Relaxed structures from a DFT study of Al at the coincidence interface of Ru(0001) with Ti-terminated TiN(111)

They can include metastable forms and reference structures, such as a clean host or a free molecule. Learned potentials proposed many of the starting structures, and made any amorphous part.

A slab (AlN39Ru95Ti52, net moment 8.2 μB), relaxed in r2SCAN with the first 42 atoms held:
187
Lattice="10.8172 0 0 -5.4086 9.368 0 0 0 33.02" pbc="T T F"
N 9.146 0.509 12.517
N 1.241 1.209 12.483
N 4.123 1.935 12.506
N 7.038 2.648 12.53
N -0.829 3.342 12.506
N 2.091 4.081 12.517
N 4.997 4.837 12.53
N -2.904 5.509 12.53
N 5.836 7.718 12.506
N -2.106 8.404 12.517
N 0.021 6.216 12.559
N 2.923 7.017 12.559
N 0.777 9.129 12.559
Ti 0.005 0.037 13.664
Ti 2.873 0.724 13.664
Ti 5.772 1.468 13.702
Ti 8.705 2.208 13.712
Ti 0.844 2.865 13.664
Ti 3.782 3.613 13.712
Ti 6.649 4.331 13.696
Ti -1.25 5.003 13.702
Ti 1.758 5.74 13.688
Ti 4.608 6.523 13.702
Ti -3.357 7.173 13.712
Ti -0.503 7.863 13.688
Ti 2.466 8.76 13.688
Ru 1.241 1.209 15.93
Ru 3.972 1.2 15.915
Ru 6.758 1.179 15.923
Ru 9.415 1.167 15.922
Ru 2.525 3.518 15.922
Ru 5.323 3.512 15.897
Ru -0.117 3.578 15.915
Ru 8.022 3.593 15.897
Ru 3.865 5.813 15.923
Ru 6.602 5.89 15.897
Ru -1.492 6.002 15.923
Ru 5.276 8.216 15.915
Ru -2.811 8.309 15.922
Ru 1.175 5.907 16.024
Ru 2.613 8.171 16.024
Ru -0.067 8.285 16.024
Ti 10.81 0.005 6.501
Ti 2.908 0.73 6.501
Ti 5.819 1.448 6.5
Ti 8.728 2.169 6.5
Ti 0.822 2.892 6.501
Ti 3.737 3.612 6.5
Ti 6.649 4.332 6.497
Ti -1.256 5.054 6.501
Ti 1.656 5.774 6.505
Ti 4.568 6.492 6.501
Ti -3.335 7.213 6.5
Ti -0.422 7.934 6.505
Ti 2.488 8.653 6.505
N 4.57 0.247 7.62
N 7.479 0.968 7.621
N -0.425 1.689 7.615
N 2.49 2.412 7.615
N 5.4 3.132 7.617
N 8.313 3.849 7.617
N 0.41 4.572 7.62
N 3.322 5.296 7.62
N 6.236 6.013 7.617
N -1.669 6.731 7.62
N 1.241 7.454 7.624
N 4.153 8.175 7.62
N -3.75 8.894 7.615
Ti 9.143 0.491 8.827
Ti 1.242 1.209 8.819
Ti 4.154 1.928 8.828
Ti 7.062 2.649 8.827
Ti -0.838 3.372 8.828
Ti 2.078 4.093 8.827
Ti 4.987 4.816 8.827
Ti -2.917 5.53 8.827
Ti -0.003 6.252 8.835
Ti 2.905 6.977 8.835
Ti 5.816 7.695 8.828
Ti -2.088 8.41 8.826
Ti 0.823 9.133 8.835
N 10.809 0.006 10.067
N 2.907 0.728 10.068
N 5.812 1.45 10.08
N 8.722 2.166 10.073
N 0.824 2.892 10.068
N 3.738 3.619 10.073
N 6.649 4.332 10.077
N -1.254 5.047 10.08
N 1.66 5.777 10.089
N 4.573 6.498 10.08
N -3.329 7.209 10.073
N -0.421 7.93 10.088
N 2.484 8.656 10.088
Ti 4.563 0.242 11.334
Ti 7.467 0.97 11.332
Ti -0.428 1.681 11.322
Ti 2.484 2.419 11.322
Ti 5.387 3.138 11.324
Ti 8.314 3.835 11.324
Ti 0.417 4.57 11.334
Ti 3.329 5.304 11.332
Ti 6.246 6.021 11.324
Ti -1.666 6.72 11.332
Ti 4.151 8.183 11.334
Ti -3.742 8.895 11.322
Ti 1.241 7.454 11.361
Ru -0.114 2.003 18.041
Ru 2.603 1.984 18.043
Ru 6.647 4.334 18.034
Ru 5.323 1.983 18.058
Ru 8.021 2.007 18.058
Ru 1.228 4.332 18.073
Ru 3.949 4.306 18.056
Ru -1.475 4.36 18.056
Ru 2.587 6.647 18.11
Ru -2.845 6.682 18.053
Ru -0.135 6.691 18.11
Ru 5.276 6.652 18.054
Ru -4.181 9.012 18.059
Ru -1.46 9.026 18.071
Ru 1.264 9.027 18.11
Ru 3.949 9.009 18.072
Ru 1.238 1.21 20.154
Ru 3.948 1.216 20.18
Ru 6.66 1.222 20.177
Ru 9.359 1.214 20.179
Ru 2.593 3.545 20.166
Ru 5.301 3.547 20.168
Ru -0.124 3.553 20.167
Ru 7.999 3.558 20.168
Ru -1.483 5.895 20.173
Ru 1.231 5.887 20.197
Ru 3.949 5.875 20.173
Ru 6.641 5.891 20.177
Ru -2.824 8.238 20.165
Ru -0.113 8.246 20.194
Ru 2.599 8.232 20.193
Ru 5.299 8.228 20.167
Ru -0.114 1.994 22.322
Ru 2.59 1.991 22.321
Ru 5.291 1.989 22.339
Ru 8.005 1.99 22.339
Ru -1.468 4.335 22.33
Ru 1.236 4.328 22.334
Ru 3.94 4.33 22.33
Ru 6.645 4.338 22.327
Ru -2.822 6.676 22.325
Ru -0.119 6.676 22.336
Ru 2.592 6.674 22.335
Ru 5.291 6.672 22.325
Ru -4.173 9.02 22.339
Ru -1.467 9.021 22.323
Ru 1.238 9.02 22.329
Ru 3.943 9.02 22.324
Ru 1.236 1.203 24.438
Ru -2.827 8.241 24.436
Ru 5.303 8.24 24.437
Ru 3.937 1.209 24.479
Ru 6.645 1.214 24.468
Ru 9.355 1.208 24.48
Ru -0.119 3.553 24.47
Ru 2.591 3.554 24.469
Ru 5.296 3.552 24.468
Ru 7.995 3.552 24.468
Ru -1.47 5.891 24.469
Ru 1.236 5.894 24.47
Ru 3.941 5.891 24.468
Ru 6.645 5.898 24.476
Ru -0.112 8.239 24.472
Ru 2.586 8.238 24.473
Ru -0.128 2.028 26.521
Ru 2.604 2.03 26.521
Ru 5.285 1.989 26.522
Ru 8.005 1.987 26.52
Ru -1.472 4.33 26.511
Ru 1.236 4.324 26.51
Ru 3.947 4.331 26.51
Ru 6.645 4.345 26.52
Ru -2.796 6.643 26.522
Ru 5.268 6.644 26.521
Ru -0.125 6.682 26.51
Ru 2.596 6.678 26.511
Ru -1.427 9.011 26.52
Ru 1.24 9.022 26.509
Ru 3.904 9.01 26.52
Al -4.171 9.018 26.665

A slab (AlN39Ru95Ti52, net moment 8.2 μB), relaxed in r2SCAN with the first 42 atoms held:
187
Lattice="10.8172 0 0 -5.4086 9.368 0 0 0 33.02" pbc="T T F"
N 9.146 0.509 12.517
N 1.241 1.209 12.483
N 4.123 1.935 12.506
N 7.038 2.648 12.53
N -0.829 3.342 12.506
N 2.091 4.081 12.517
N 4.997 4.837 12.53
N -2.904 5.509 12.53
N 5.836 7.718 12.506
N -2.106 8.404 12.517
N 0.021 6.216 12.559
N 2.923 7.017 12.559
N 0.777 9.129 12.559
Ti 0.005 0.037 13.664
Ti 2.873 0.724 13.664
Ti 5.772 1.468 13.702
Ti 8.705 2.208 13.712
Ti 0.844 2.865 13.664
Ti 3.782 3.613 13.712
Ti 6.649 4.331 13.696
Ti -1.25 5.003 13.702
Ti 1.758 5.74 13.688
Ti 4.608 6.523 13.702
Ti -3.357 7.173 13.712
Ti -0.503 7.863 13.688
Ti 2.466 8.76 13.688
Ru 1.241 1.209 15.93
Ru 3.972 1.2 15.915
Ru 6.758 1.179 15.923
Ru 9.415 1.167 15.922
Ru 2.525 3.518 15.922
Ru 5.323 3.512 15.897
Ru -0.117 3.578 15.915
Ru 8.022 3.593 15.897
Ru 3.865 5.813 15.923
Ru 6.602 5.89 15.897
Ru -1.492 6.002 15.923
Ru 5.276 8.216 15.915
Ru -2.811 8.309 15.922
Ru 1.175 5.907 16.024
Ru 2.613 8.171 16.024
Ru -0.067 8.285 16.024
Ti 10.809 0.005 6.502
Ti 2.908 0.73 6.502
Ti 5.819 1.448 6.502
Ti 8.728 2.169 6.501
Ti 0.822 2.892 6.502
Ti 3.737 3.613 6.501
Ti 6.649 4.332 6.499
Ti -1.256 5.054 6.502
Ti 1.656 5.774 6.506
Ti 4.568 6.492 6.502
Ti -3.335 7.213 6.502
Ti -0.422 7.934 6.506
Ti 2.488 8.654 6.506
N 4.569 0.247 7.621
N 7.478 0.968 7.622
N -0.425 1.689 7.616
N 2.49 2.412 7.616
N 5.4 3.132 7.617
N 8.313 3.849 7.618
N 0.41 4.572 7.621
N 3.322 5.296 7.622
N 6.236 6.013 7.618
N -1.669 6.731 7.622
N 1.241 7.454 7.625
N 4.153 8.175 7.621
N -3.75 8.894 7.616
Ti 9.142 0.491 8.828
Ti 1.241 1.209 8.821
Ti 4.154 1.928 8.829
Ti 7.062 2.649 8.828
Ti -0.838 3.372 8.829
Ti 2.078 4.093 8.828
Ti 4.987 4.816 8.828
Ti -2.917 5.53 8.828
Ti -0.003 6.252 8.836
Ti 2.905 6.978 8.836
Ti 5.816 7.695 8.829
Ti -2.088 8.41 8.828
Ti 0.823 9.133 8.837
N 10.809 0.006 10.068
N 2.907 0.728 10.068
N 5.812 1.45 10.08
N 8.722 2.166 10.074
N 0.824 2.892 10.068
N 3.738 3.619 10.074
N 6.649 4.332 10.078
N -1.254 5.047 10.08
N 1.66 5.777 10.089
N 4.573 6.498 10.081
N -3.329 7.209 10.074
N -0.421 7.93 10.089
N 2.484 8.656 10.089
Ti 4.563 0.242 11.335
Ti 7.468 0.97 11.332
Ti -0.428 1.68 11.323
Ti 2.484 2.419 11.322
Ti 5.387 3.137 11.324
Ti 8.314 3.835 11.324
Ti 0.417 4.57 11.334
Ti 3.329 5.304 11.332
Ti 6.247 6.022 11.325
Ti -1.666 6.72 11.333
Ti 4.151 8.183 11.334
Ti -3.742 8.895 11.323
Ti 1.241 7.454 11.361
Ru -0.113 2.003 18.041
Ru 2.602 1.983 18.043
Ru 6.647 4.331 18.031
Ru -4.182 9.011 18.046
Ru 5.325 1.984 18.056
Ru 8.018 2.009 18.056
Ru 1.227 4.334 18.077
Ru 3.948 4.307 18.063
Ru -1.474 4.36 18.063
Ru 2.584 6.646 18.116
Ru -2.844 6.682 18.053
Ru -0.133 6.688 18.115
Ru 5.275 6.653 18.054
Ru -1.461 9.025 18.07
Ru 1.263 9.026 18.116
Ru 3.948 9.007 18.07
Ru 1.238 1.208 20.154
Ru 3.946 1.216 20.166
Ru 6.659 1.222 20.179
Ru 9.357 1.213 20.166
Ru -0.124 3.547 20.165
Ru 2.593 3.54 20.163
Ru 5.301 3.547 20.17
Ru 7.998 3.556 20.17
Ru -1.488 5.897 20.171
Ru 1.23 5.887 20.222
Ru 3.953 5.876 20.172
Ru 6.641 5.889 20.163
Ru -2.826 8.238 20.164
Ru -0.118 8.247 20.19
Ru 2.602 8.234 20.191
Ru 5.3 8.229 20.165
Ru -0.112 1.992 22.329
Ru 2.587 1.989 22.328
Ru 5.293 1.989 22.332
Ru 8.001 1.992 22.332
Ru -1.465 4.336 22.326
Ru 1.236 4.319 22.305
Ru 3.936 4.331 22.327
Ru 6.646 4.333 22.321
Ru -2.824 6.678 22.332
Ru -0.126 6.678 22.306
Ru 2.596 6.677 22.309
Ru 5.292 6.675 22.332
Ru -4.174 9.018 22.335
Ru -1.472 9.018 22.33
Ru 1.238 9.015 22.326
Ru 3.945 9.016 22.33
Ru 1.237 1.211 24.479
Ru 3.937 1.208 24.477
Ru 6.645 1.206 24.464
Ru 9.354 1.207 24.477
Ru -0.132 3.54 24.472
Ru 2.604 3.54 24.474
Ru 5.29 3.554 24.463
Ru 8 3.554 24.464
Ru -1.487 5.885 24.471
Al 1.236 5.892 24.467
Ru 3.96 5.885 24.472
Ru 6.645 5.896 24.475
Ru -2.82 8.236 24.477
Ru 5.293 8.235 24.478
Ru -0.117 8.254 24.475
Ru 2.591 8.254 24.476
Ru -0.113 2.001 26.52
Ru 2.588 2 26.52
Ru 5.308 2.001 26.518
Ru 7.984 1.999 26.518
Ru -1.487 4.321 26.505
Ru 1.237 4.316 26.524
Ru 3.958 4.323 26.504
Ru 6.647 4.317 26.517
Ru -2.809 6.671 26.521
Ru -0.129 6.683 26.524
Ru 2.602 6.681 26.525
Ru 5.288 6.67 26.521
Ru -4.171 9.014 26.522
Ru -1.458 9.01 26.519
Ru 1.236 9.035 26.504
Ru 3.937 9.009 26.52

A slab (AlN39Ru96Ti52, net moment 6.9 μB), relaxed in r2SCAN with the first 42 atoms held:
188
Lattice="10.8172 0 0 -5.4086 9.368 0 0 0 33.02" pbc="T T F"
N 9.146 0.509 12.517
N 1.241 1.209 12.483
N 4.123 1.935 12.506
N 7.038 2.648 12.53
N -0.829 3.342 12.506
N 2.091 4.081 12.517
N 4.997 4.837 12.53
N -2.904 5.509 12.53
N 5.836 7.718 12.506
N -2.106 8.404 12.517
N 0.021 6.216 12.559
N 2.923 7.017 12.559
N 0.777 9.129 12.559
Ti 0.005 0.037 13.664
Ti 2.873 0.724 13.664
Ti 5.772 1.468 13.702
Ti 8.705 2.208 13.712
Ti 0.844 2.865 13.664
Ti 3.782 3.613 13.712
Ti 6.649 4.331 13.696
Ti -1.25 5.003 13.702
Ti 1.758 5.74 13.688
Ti 4.608 6.523 13.702
Ti -3.357 7.173 13.712
Ti -0.503 7.863 13.688
Ti 2.466 8.76 13.688
Ru 1.241 1.209 15.93
Ru 3.972 1.2 15.915
Ru 6.758 1.179 15.923
Ru 9.415 1.167 15.922
Ru 2.525 3.518 15.922
Ru 5.323 3.512 15.897
Ru -0.117 3.578 15.915
Ru 8.022 3.593 15.897
Ru 3.865 5.813 15.923
Ru 6.602 5.89 15.897
Ru -1.492 6.002 15.923
Ru 5.276 8.216 15.915
Ru -2.811 8.309 15.922
Ru 1.175 5.907 16.024
Ru 2.613 8.171 16.024
Ru -0.067 8.285 16.024
Al -0.004 6.256 4.456
Ti 10.808 0.005 6.489
Ti 2.908 0.728 6.497
Ti 5.816 1.442 6.499
Ti 8.73 2.168 6.496
Ti 0.814 2.921 6.488
Ti 3.734 3.619 6.499
Ti 6.657 4.332 6.496
Ti -1.247 5.061 6.516
Ti 1.645 5.778 6.521
Ti 4.567 6.494 6.496
Ti -3.305 7.205 6.487
Ti -0.42 7.924 6.521
Ti 2.468 8.633 6.491
N 4.565 0.256 7.623
N 7.482 0.963 7.612
N -0.421 1.689 7.605
N 2.485 2.411 7.606
N 5.4 3.132 7.611
N 8.308 3.84 7.619
N 0.409 4.572 7.642
N 3.333 5.295 7.623
N 6.238 6.018 7.607
N -1.669 6.731 7.643
N 1.242 7.455 7.645
N 4.15 8.178 7.61
N -3.752 8.891 7.604
Ti 9.142 0.489 8.819
Ti 1.24 1.211 8.812
Ti 4.153 1.928 8.827
Ti 7.063 2.648 8.825
Ti -0.844 3.366 8.833
Ti 2.085 4.093 8.832
Ti 4.988 4.817 8.825
Ti -2.92 5.524 8.832
Ti 2.912 6.976 8.839
Ti 5.819 7.696 8.82
Ti -2.09 8.418 8.831
Ti 0.819 9.139 8.841
Ti -0.003 6.252 8.857
N 10.809 0.006 10.062
N 2.904 0.731 10.067
N 5.811 1.451 10.08
N 8.721 2.163 10.073
N 0.824 2.892 10.065
N 3.74 3.62 10.074
N 6.649 4.33 10.078
N -1.256 5.044 10.085
N 1.664 5.776 10.094
N 4.576 6.499 10.079
N -3.329 7.209 10.071
N -0.423 7.934 10.094
N 2.484 8.655 10.086
Ti 4.563 0.242 11.335
Ti 7.469 0.97 11.331
Ti -0.428 1.68 11.321
Ti 2.483 2.417 11.321
Ti 5.387 3.137 11.322
Ti 8.315 3.835 11.325
Ti 0.416 4.568 11.335
Ti 3.329 5.304 11.333
Ti 6.246 6.023 11.323
Ti -1.667 6.721 11.333
Ti 4.151 8.183 11.332
Ti -3.743 8.895 11.321
Ti 1.242 7.455 11.362
Ru -0.113 2.003 18.044
Ru 2.601 1.983 18.045
Ru 6.647 4.332 18.031
Ru -4.182 9.01 18.045
Ru 5.324 1.984 18.055
Ru 8.02 2.008 18.056
Ru 1.228 4.332 18.074
Ru 3.948 4.305 18.056
Ru -1.475 4.361 18.056
Ru 2.587 6.647 18.111
Ru -2.844 6.682 18.056
Ru -0.136 6.691 18.111
Ru 5.274 6.652 18.056
Ru -1.461 9.025 18.073
Ru 1.264 9.026 18.11
Ru 3.949 9.007 18.073
Ru 1.238 1.209 20.157
Ru 3.947 1.216 20.169
Ru 6.659 1.222 20.175
Ru 9.357 1.214 20.168
Ru 2.592 3.543 20.168
Ru 5.301 3.547 20.166
Ru -0.122 3.551 20.169
Ru 7.999 3.557 20.166
Ru -1.484 5.896 20.176
Ru 1.231 5.887 20.196
Ru 3.949 5.875 20.176
Ru 6.641 5.889 20.166
Ru -2.825 8.238 20.168
Ru -0.115 8.245 20.196
Ru 2.6 8.231 20.196
Ru 5.299 8.228 20.169
Ru -0.113 1.991 22.329
Ru 2.588 1.988 22.329
Ru 5.294 1.99 22.333
Ru 8.002 1.992 22.333
Ru -1.468 4.334 22.333
Ru 1.236 4.329 22.33
Ru 3.94 4.328 22.333
Ru 6.645 4.333 22.321
Ru -2.824 6.678 22.333
Ru -0.118 6.674 22.333
Ru 2.59 6.672 22.333
Ru 5.292 6.674 22.333
Ru -4.174 9.019 22.329
Ru -1.471 9.019 22.33
Ru 1.238 9.019 22.333
Ru 3.945 9.018 22.33
Ru 1.236 1.21 24.47
Ru 3.94 1.21 24.47
Ru 6.645 1.211 24.467
Ru 9.35 1.209 24.469
Ru -0.117 3.55 24.47
Ru 2.588 3.551 24.469
Ru 5.294 3.552 24.468
Ru 7.996 3.552 24.467
Ru -1.47 5.893 24.467
Ru 1.236 5.892 24.472
Ru 3.942 5.893 24.467
Ru 6.645 5.892 24.468
Ru -2.82 8.237 24.469
Ru -0.117 8.236 24.472
Ru 2.589 8.236 24.472
Ru 5.294 8.236 24.47
Ru -0.117 1.99 26.514
Ru 2.59 1.992 26.514
Ru 5.294 1.994 26.515
Ru 7.998 1.992 26.515
Ru -1.47 4.332 26.515
Ru 1.236 4.333 26.513
Ru 3.942 4.332 26.515
Ru 6.646 4.333 26.514
Ru -2.82 6.674 26.515
Ru -0.116 6.676 26.513
Ru 2.588 6.673 26.513
Ru 5.296 6.673 26.515
Ru -4.17 9.015 26.514
Ru -1.467 9.018 26.513
Ru 1.24 9.016 26.513
Ru 3.942 9.016 26.513

A slab (AlN39Ru96Ti52, net moment 7 μB), relaxed in r2SCAN with the first 42 atoms held:
188
Lattice="10.8172 0 0 -5.4086 9.368 0 0 0 33.02" pbc="T T F"
N 9.146 0.509 12.517
N 1.241 1.209 12.483
N 4.123 1.935 12.506
N 7.038 2.648 12.53
N -0.829 3.342 12.506
N 2.091 4.081 12.517
N 4.997 4.837 12.53
N -2.904 5.509 12.53
N 5.836 7.718 12.506
N -2.106 8.404 12.517
N 0.021 6.216 12.559
N 2.923 7.017 12.559
N 0.777 9.129 12.559
Ti 0.005 0.037 13.664
Ti 2.873 0.724 13.664
Ti 5.772 1.468 13.702
Ti 8.705 2.208 13.712
Ti 0.844 2.865 13.664
Ti 3.782 3.613 13.712
Ti 6.649 4.331 13.696
Ti -1.25 5.003 13.702
Ti 1.758 5.74 13.688
Ti 4.608 6.523 13.702
Ti -3.357 7.173 13.712
Ti -0.503 7.863 13.688
Ti 2.466 8.76 13.688
Ru 1.241 1.209 15.93
Ru 3.972 1.2 15.915
Ru 6.758 1.179 15.923
Ru 9.415 1.167 15.922
Ru 2.525 3.518 15.922
Ru 5.323 3.512 15.897
Ru -0.117 3.578 15.915
Ru 8.022 3.593 15.897
Ru 3.865 5.813 15.923
Ru 6.602 5.89 15.897
Ru -1.492 6.002 15.923
Ru 5.276 8.216 15.915
Ru -2.811 8.309 15.922
Ru 1.175 5.907 16.024
Ru 2.613 8.171 16.024
Ru -0.067 8.285 16.024
Al 7.487 0.955 4.432
Ti 10.789 0.008 6.49
Ti 2.911 0.734 6.493
Ti 5.841 1.44 6.532
Ti 8.709 2.154 6.532
Ti 0.814 2.897 6.495
Ti 3.736 3.602 6.495
Ti 6.655 4.311 6.487
Ti -1.254 5.047 6.493
Ti 1.664 5.777 6.499
Ti 4.561 6.492 6.493
Ti -3.335 7.212 6.489
Ti -0.407 7.948 6.494
Ti 2.483 8.674 6.538
N 4.564 0.241 7.621
N -0.419 1.687 7.615
N 2.485 2.411 7.611
N 5.398 3.138 7.616
N 8.312 3.856 7.618
N 0.412 4.575 7.615
N 3.324 5.29 7.616
N 6.235 6.009 7.601
N -1.665 6.731 7.605
N 1.236 7.447 7.624
N 4.16 8.171 7.621
N -3.753 8.896 7.6
N 7.478 0.966 7.688
Ti 9.148 0.49 8.844
Ti 1.242 1.205 8.813
Ti 4.151 1.927 8.829
Ti 7.059 2.654 8.844
Ti -0.837 3.374 8.829
Ti 2.078 4.092 8.822
Ti 4.989 4.817 8.821
Ti -2.919 5.53 8.819
Ti -0.006 6.252 8.83
Ti 2.905 6.974 8.836
Ti 5.817 7.695 8.821
Ti -2.088 8.407 8.819
Ti 0.818 9.127 8.852
N -0.003 0.004 10.069
N 2.906 0.726 10.066
N 5.809 1.45 10.087
N 8.724 2.168 10.081
N 0.826 2.89 10.066
N 3.738 3.62 10.072
N 6.648 4.337 10.079
N -1.255 5.048 10.078
N 1.658 5.775 10.086
N 4.575 6.497 10.078
N -3.329 7.208 10.071
N -0.426 7.926 10.09
N 2.484 8.653 10.096
Ti 4.561 0.242 11.334
Ti 7.467 0.97 11.338
Ti -0.427 1.681 11.323
Ti 2.483 2.418 11.32
Ti 5.385 3.138 11.325
Ti 8.316 3.836 11.324
Ti 0.417 4.57 11.332
Ti 3.33 5.303 11.329
Ti 6.247 6.022 11.321
Ti -1.667 6.72 11.329
Ti 4.151 8.18 11.334
Ti -3.742 8.894 11.319
Ti 1.241 7.452 11.361
Ru -0.113 2.002 18.044
Ru 2.601 1.983 18.045
Ru 6.647 4.332 18.031
Ru -4.181 9.01 18.045
Ru 5.324 1.983 18.056
Ru 8.02 2.008 18.055
Ru 1.228 4.332 18.074
Ru 3.948 4.305 18.056
Ru -1.475 4.36 18.056
Ru 2.587 6.647 18.111
Ru -2.844 6.682 18.056
Ru -0.136 6.691 18.111
Ru 5.275 6.652 18.056
Ru -1.461 9.025 18.073
Ru 1.264 9.026 18.11
Ru 3.949 9.007 18.073
Ru 1.239 1.209 20.157
Ru 3.947 1.216 20.169
Ru 6.659 1.222 20.175
Ru 9.357 1.213 20.168
Ru 2.592 3.543 20.168
Ru 5.301 3.547 20.166
Ru -0.122 3.551 20.169
Ru 7.999 3.557 20.166
Ru -1.484 5.896 20.176
Ru 1.231 5.887 20.196
Ru 3.949 5.875 20.176
Ru 6.641 5.889 20.166
Ru -2.824 8.238 20.168
Ru -0.115 8.245 20.196
Ru 2.6 8.231 20.196
Ru 5.299 8.227 20.169
Ru -0.113 1.991 22.329
Ru 2.588 1.988 22.329
Ru 5.294 1.99 22.333
Ru 8.002 1.992 22.333
Ru -1.468 4.334 22.333
Ru 1.236 4.329 22.33
Ru 3.94 4.328 22.333
Ru 6.645 4.332 22.321
Ru -2.824 6.677 22.333
Ru -0.118 6.674 22.333
Ru 2.59 6.672 22.333
Ru 5.292 6.674 22.333
Ru -4.174 9.019 22.329
Ru -1.471 9.019 22.33
Ru 1.238 9.019 22.333
Ru 3.945 9.018 22.33
Ru 1.236 1.209 24.47
Ru 3.94 1.21 24.47
Ru 6.645 1.211 24.467
Ru 9.35 1.209 24.469
Ru -0.116 3.55 24.47
Ru 2.588 3.551 24.469
Ru 5.294 3.552 24.468
Ru 7.996 3.552 24.468
Ru -1.47 5.893 24.467
Ru 1.236 5.892 24.472
Ru 3.942 5.893 24.467
Ru 6.645 5.892 24.468
Ru -2.82 8.237 24.469
Ru -0.117 8.236 24.472
Ru 2.59 8.236 24.472
Ru 5.294 8.236 24.47
Ru -0.117 1.99 26.514
Ru 2.591 1.992 26.514
Ru 5.295 1.993 26.515
Ru 7.998 1.992 26.515
Ru -1.47 4.331 26.515
Ru 1.236 4.333 26.513
Ru 3.943 4.332 26.515
Ru 6.646 4.333 26.514
Ru -2.82 6.673 26.515
Ru -0.116 6.676 26.513
Ru 2.588 6.672 26.513
Ru 5.296 6.673 26.515
Ru -4.17 9.015 26.514
Ru -1.466 9.017 26.513
Ru 1.24 9.016 26.513
Ru 3.942 9.016 26.513
